Relaxed structures from a DFT study of the aqueous cleavage of the Si-F bond of Si(OSiH3)3-F (a cluster model of fluorinated SiO2) by NH3; 3 further explicit waters

They can include metastable forms and fragments. Learned potentials proposed many of the starting structures.

The reactants' complex (1 F, 18 H, 1 N, 6 O and 4 Si atoms, singlet), relaxed in B3LYP-D4 in a continuum of water:
30
pbc="F F F"
Si -2.347 -0.746 -1.138
O -1.035 -0.944 -0.168
Si 0.379 -1.479 0.36
O 1.206 -2.321 -0.731
Si 1.839 -2.467 -2.25
O 1.241 -0.33 1.08
Si 2.437 0.806 0.992
F 0.04 -2.537 1.53
N -1.745 0.114 2.963
O -0.694 2.457 -1.076
O 1.047 0.509 -1.904
O -1.168 2.405 1.591
H -3.131 -2.004 -1.153
H -1.916 -0.413 -2.514
H -3.172 0.349 -0.582
H 2.298 -3.871 -2.373
H 2.995 -1.563 -2.425
H 0.801 -2.202 -3.271
H 3.006 0.925 2.355
H 3.494 0.37 0.053
H 1.883 2.112 0.58
H -2.221 -0.582 2.385
H -0.909 -0.34 3.339
H -2.357 0.302 3.76
H -1.552 2.519 -1.52
H -0.899 2.401 -0.106
H 1.814 0.971 -2.268
H 0.422 1.224 -1.635
H -1.361 1.546 2.089
H -0.397 2.787 2.036

The products' complex (1 F, 18 H, 1 N, 6 O and 4 Si atoms, singlet), relaxed in B3LYP-D4 in a continuum of water:
30
pbc="F F F"
Si 3.192 0.353 1.219
O 1.67 -0.09 0.824
Si 0.031 0.082 0.689
O -0.935 -1.046 1.433
Si -1.463 -2.556 1.038
O -0.035 -0.717 -0.859
Si 1.191 -1.271 -1.804
F -1.296 3.64 1.091
N 0.021 1.004 2.458
O -2.375 -0.527 -2.324
O -1.106 1.881 -2.515
O -0.603 1.514 0.096
H 4.057 -0.849 1.181
H 3.696 1.357 0.25
H 3.223 0.941 2.583
H -2.5 -2.512 -0.02
H -2.057 -3.135 2.267
H -0.342 -3.418 0.592
H 1.943 -2.373 -1.154
H 0.575 -1.79 -3.05
H 2.146 -0.192 -2.163
H 0.41 0.397 3.186
H -0.931 1.236 2.758
H 0.556 1.877 2.481
H -2.344 -1.177 -3.042
H -1.588 -0.724 -1.765
H -1.01 2.769 0.703
H -1.672 1.084 -2.65
H -0.755 1.598 -0.886
H -1.7 2.64 -2.619

An intermediate (1 F, 18 H, 1 N, 6 O and 4 Si atoms, singlet), relaxed in B3LYP-D4 in a continuum of water:
30
pbc="F F F"
Si -0.449 -2.751 0.823
O 0.14 -1.293 0.349
Si 0.11 0.242 0.998
O 0.785 0.901 -0.473
Si 1.678 2.254 -0.706
O 1.4 0.799 1.903
Si 1.777 0.769 3.503
F -0.613 -0.415 2.473
N 0.522 -0.942 -2.53
O -1.26 1.21 0.814
O -2.272 -1.23 -2.518
O -2.556 1.316 -1.567
H -0.174 -3.698 -0.286
H -1.915 -2.707 1.051
H 0.223 -3.252 2.047
H 1.613 2.586 -2.153
H 3.106 2.057 -0.345
H 1.152 3.408 0.069
H 0.763 1.475 4.325
H 1.937 -0.618 4.007
H 3.074 1.475 3.649
H 1.046 -1.798 -2.327
H 0.834 -0.56 -3.428
H -0.503 -1.157 -2.568
H -1.91 1.088 1.521
H -2.622 -1.835 -1.847
H 0.68 -0.248 -1.758
H -2.438 -0.32 -2.158
H -2.074 1.921 -2.151
H -2.053 1.325 -0.714

An intermediate (1 F, 18 H, 1 N, 6 O and 4 Si atoms, singlet), relaxed in B3LYP-D4 in a continuum of water:
30
pbc="F F F"
Si 2.87 -1.644 1.234
O 1.294 -1.159 1.208
Si 0.126 -1.018 0.042
O -0.072 0.435 -0.76
Si 0.881 1.174 -1.903
O -0.938 -2.252 -0.247
Si -0.985 -3.525 -1.296
F 1.212 -1.583 -1.182
N -1.06 -0.368 1.417
O -2.518 1.83 -0.663
O 0.163 2.13 2.337
O -1.281 3.847 0.736
H 3.711 -0.779 0.372
H 3.332 -1.524 2.637
H 3.004 -3.055 0.799
H 0.384 2.565 -2.012
H 0.756 0.509 -3.221
H 2.296 1.186 -1.47
H -2.248 -4.253 -1.029
H 0.159 -4.442 -1.076
H -0.982 -3.058 -2.703
H -2.005 -0.173 1.075
H -1.158 -1.048 2.176
H -0.69 0.508 1.829
H -1.716 1.274 -0.766
H -2.814 2.017 -1.567
H -0.295 2.784 1.754
H 1.065 2.074 1.987
H -0.726 4.352 0.122
H -1.763 3.197 0.168

A reactant or product on its own (11 H, 1 N, 3 O and 4 Si atoms, singlet), relaxed in B3LYP-D4 in a continuum of water:
19
pbc="F F F"
N -1.859 1.99 -0.01
Si -0.806 0.667 -0.055
O -1.361 -0.461 0.98
Si -1.011 -1.556 2.158
O -0.791 0.082 -1.576
Si 0.101 -0.575 -2.793
O 0.738 1.011 0.362
Si 2.289 0.527 0.618
H -1.778 2.722 -0.713
H -2.137 2.381 0.888
H 0.381 -1.358 2.633
H -1.159 -2.925 1.611
H -1.956 -1.36 3.281
H -0.279 0.084 -4.063
H 1.546 -0.365 -2.529
H -0.181 -2.028 -2.878
H 2.664 0.83 2.019
H 2.416 -0.931 0.375
H 3.183 1.264 -0.306
